Relaxed crystal structures

TlLuS2 (P63/mmc), relaxed in r2SCAN+rVV10:
{"group": "P6_3/mmc", "cell": {"a": 3.894, "c": 29.917}, "sites": [["Tl", "2a", 0, 0, 0], ["Tl", "2c", "1/3", "2/3", 0.25], ["Lu", "4f", "1/3", "2/3", 0.625], ["S", "4f", "1/3", "2/3", 0.076], ["S", "4e", 0, 0, 0.174]]}
